Relaxed structures from a DFT study of the Σ3 (111)[1-10] symmetric tilt grain boundary in rock-salt TaC

They can include metastable forms and reference structures, such as a clean host or a free molecule. Learned potentials proposed many of the starting structures, and made any amorphous part.

One form of the boundary (TaC), relaxed in r2SCAN:
{"group": "P6_3/mmc", "cell": {"a": 3.155, "c": 25.886}, "sites": [["C", "2a", 0, 0, 0], ["C", "4f", "1/3", "2/3", 0.1981], ["C", "4f", "1/3", "2/3", 0.6], ["Ta", "2d", "1/3", "2/3", 0.75], ["Ta", "4e", 0, 0, 0.1497], ["Ta", "4f", "1/3", "2/3", 0.049]]}

The cleaved cell (10 C and 10 Ta atoms), relaxed in r2SCAN:
20
Lattice="3.155 0 0 1.5775 2.7323 0 0 0 38.8857" pbc="T T F"
Ta 3.153 1.825 7.331
C 1.576 0.914 8.467
Ta 3.153 0.003 9.769
C 3.153 1.825 11.087
Ta 1.576 0.914 12.405
C 3.153 0.003 13.649
Ta 3.153 1.825 14.925
C 1.576 0.914 16.253
Ta 3.153 0.003 17.543
C 3.153 1.825 18.78
Ta 1.576 0.914 20.116
C 3.153 1.825 21.466
Ta 3.153 0.003 22.736
C 1.576 0.914 24.006
Ta 3.153 1.825 25.306
C 3.153 0.003 26.597
Ta 1.576 0.914 27.933
C 3.153 1.825 29.103
Ta 3.153 0.003 30.613
C 1.576 0.914 31.555

The cleaved cell (10 C and 10 Ta atoms), relaxed in r2SCAN:
20
Lattice="3.155 0 0 1.5775 2.7323 0 0 0 38.8857" pbc="T T F"
C 1.576 0.914 7.332
Ta 3.153 0.003 8.273
C 3.153 1.825 9.783
Ta 1.576 0.914 10.953
C 3.153 0.003 12.288
Ta 3.153 1.825 13.579
C 1.576 0.914 14.879
Ta 3.153 0.003 16.15
C 3.153 1.825 17.42
Ta 1.576 0.914 18.77
C 3.153 1.825 20.106
Ta 3.153 0.003 21.342
C 1.576 0.914 22.632
Ta 3.153 1.825 23.96
C 3.153 0.003 25.236
Ta 1.576 0.914 26.48
C 3.153 1.825 27.799
Ta 3.153 0.003 29.116
C 1.576 0.914 30.418
Ta 3.153 1.825 31.554

The cleaved cell (6 C and 6 Ta atoms), relaxed in r2SCAN:
12
Lattice="3.155 0 0 -1.5775 2.7323 0 0 0 28.4564" pbc="T T F"
Ta 0.001 1.821 7.297
C -1.577 2.732 8.433
Ta 1.578 0.91 9.737
C 0.001 1.821 11.053
Ta -1.577 2.732 12.375
C 1.578 0.91 13.62
Ta 0.001 1.821 14.901
C -1.577 2.732 16.209
Ta 1.578 0.91 17.549
C 0.001 1.821 18.708
Ta -1.577 2.732 20.219
C 1.578 0.91 21.16
